Relaxed structures: Cs2WOBr5

In Cs2WOBr5, a fraction x of the Br atoms was replaced by Cl. Every composition used one cell of 9 atoms with 5 of these sites, and the atoms and the lattice relaxed.

Cs2WOBr5 (I4mm), relaxed in PBEsol (Quantum ESPRESSO):
{"group": "I4mm", "cell": {"a": 7.348, "c": 10.744}, "sites": [["Br", "2a", 0, 0, 0.5171], ["Br", "8c", 0.2428, 0.2428, 0.7493], ["Cs", "4b", 0, 0.5, 0.4987], ["O", "2a", 0, 0, 0.9307], ["W", "2a", 0, 0, 0.7708]]}

Cs2WOBr3Cl2 (Fmm2), relaxed in PBEsol (Quantum ESPRESSO):
{"group": "Fmm2", "cell": {"a": 10.107, "b": 10.35, "c": 10.616}, "sites": [["Br", "4a", 0, 0, 0.5142], ["Br", "8d", 0.2492, 0, 0.7487], ["Cl", "8c", 0, 0.2284, 0.7494], ["Cs", "8b", 0.25, 0.25, 0.4985], ["O", "4a", 0, 0, 0.9338], ["W", "4a", 0, 0, 0.7718]]}

Cs2WOBr2Cl3 (Fmm2), relaxed in PBEsol (Quantum ESPRESSO):
{"group": "Fmm2", "cell": {"a": 9.901, "b": 10.289, "c": 10.542}, "sites": [["Br", "8d", 0.2449, 0, 0.2474], ["Cl", "4a", 0, 0, 0.5277], ["Cl", "8c", 0, 0.2304, 0.7478], ["Cs", "8b", 0.25, 0.25, 0.4977], ["O", "4a", 0, 0, 0.9314], ["W", "4a", 0, 0, 0.7681]]}

Cs2WOBrCl4 (I4mm), relaxed in PBEsol (Quantum ESPRESSO):
{"group": "I4mm", "cell": {"a": 7.16, "c": 10.355}, "sites": [["Br", "2a", 0, 0, 0.508], ["Cl", "8c", 0.2332, 0.2332, 0.749], ["Cs", "4b", 0, 0.5, 0.499], ["O", "2a", 0, 0, 0.9387], ["W", "2a", 0, 0, 0.7725]]}

Cs2WOCl5 (I4mm), relaxed in PBEsol (Quantum ESPRESSO):
{"group": "I4mm", "cell": {"a": 7.029, "c": 10.351}, "sites": [["Cl", "2a", 0, 0, 0.5232], ["Cl", "8c", 0.2382, 0.2382, 0.7475], ["Cs", "4b", 0, 0.5, 0.4979], ["O", "2a", 0, 0, 0.9353], ["W", "2a", 0, 0, 0.7688]]}
